Relaxed point defects in Zr8Co7Bi8 (Pm)

Each is one defect in a periodic cell, named by the atoms that it adds and removes. Nearby atoms may have rearranged, and its site needn't be the most stable one. Unless it was free, the lattice is the bulk crystal's, which may come from another functional.

One Zr vacancy (Bi32Co28Zr31), relaxed in r2SCAN:
91
Lattice="-2.4996 0 14.2379 5.0605 -8.7269 14.2449 5.0605 8.7269 14.2449" pbc="T T T"
Zr 0.015 -0.008 2.661
Co 1.258 -2.17 3.556
Zr 1.268 -2.18 6.229
Zr 1.247 2.182 6.231
Bi 0.012 -0.012 8.041
Zr 2.533 -4.357 9.814
Zr 2.557 0.033 9.805
Zr 2.557 4.331 9.805
Co 3.789 -2.177 10.737
Co 0.02 0.022 10.728
Co 3.789 6.54 10.737
Bi 1.255 -2.165 11.57
Bi 1.408 2.182 11.673
Zr 3.775 -6.545 13.338
Zr 3.798 -2.163 13.353
Zr 0.02 0.035 13.392
Zr 3.798 6.527 13.353
Co 1.332 -2.165 14.212
Co 1.121 2.182 14.296
Bi 2.647 0.1 15.027
Bi 2.647 4.263 15.027
Bi 2.563 -4.356 15.115
Zr 5.075 -4.355 16.906
Zr 1.309 -2.137 16.869
Zr 5.088 0.004 16.865
Zr 1.272 2.182 16.86
Zr 5.088 4.36 16.865
Co 6.288 -6.545 17.818
Co 2.57 -4.353 17.782
Co 6.318 -2.194 17.801
Co 2.574 -0.005 17.76
Co 2.574 4.368 17.76
Bi 3.784 -6.545 18.688
Bi 3.81 -2.172 18.681
Bi 0.041 0.01 18.679
Bi 3.811 2.182 18.665
Bi 3.81 6.535 18.681
Zr 2.556 -4.358 20.485
Zr 6.328 -2.184 20.473
Zr 2.562 -0.002 20.465
Zr 6.341 2.182 20.468
Zr 2.562 4.365 20.465
Co 0.026 -0.007 21.34
Co 3.818 2.182 21.338
Co 3.815 -6.545 21.374
Co 0.039 -4.363 21.365
Co 3.806 -2.175 21.365
Co 3.806 6.539 21.365
Bi 1.286 2.182 22.196
Bi 5.073 -4.351 22.286
Bi 1.285 -2.173 22.267
Bi 5.073 0.007 22.269
Bi 5.073 4.356 22.269
Zr 3.76 2.182 24.035
Zr 3.862 -6.545 24.083
Zr 3.786 -2.149 24.069
Zr 7.594 -0.007 24.059
Zr 3.786 6.512 24.069
Co 1.307 2.182 24.773
Co 5.08 -4.385 24.973
Co 5.066 -0.011 24.966
Co 8.835 2.182 24.992
Co 5.066 4.375 24.966
Bi 6.316 -2.198 25.814
Bi 6.298 2.182 25.8
Bi 2.563 -4.36 25.854
Bi 2.499 0.092 25.944
Bi 2.499 4.271 25.944
Zr 5.08 -4.398 27.637
Zr 5.058 -0.005 27.609
Zr 5.058 4.369 27.609
Co 6.376 2.182 28.446
Co 6.392 -2.199 28.457
Bi 3.816 -2.194 29.347
Bi 3.744 2.182 29.29
Bi 3.816 6.557 29.347
Bi 3.726 -6.545 29.376
Bi 7.623 -0.008 29.36
Zr 6.37 -2.227 31.114
Zr 6.323 2.182 31.128
Co 7.631 -0.011 32.027
Co 3.835 2.182 32.026
Bi 5.101 -4.373 32.923
Bi 5.102 -0.015 32.917
Bi 5.102 4.378 32.917
Zr 7.616 -0.005 34.729
Co 5.086 -4.356 35.585
Co 5.1 0 35.61
Bi 6.346 -2.191 36.512
Bi 6.366 2.182 36.526
Bi 7.623 -0.003 40.099
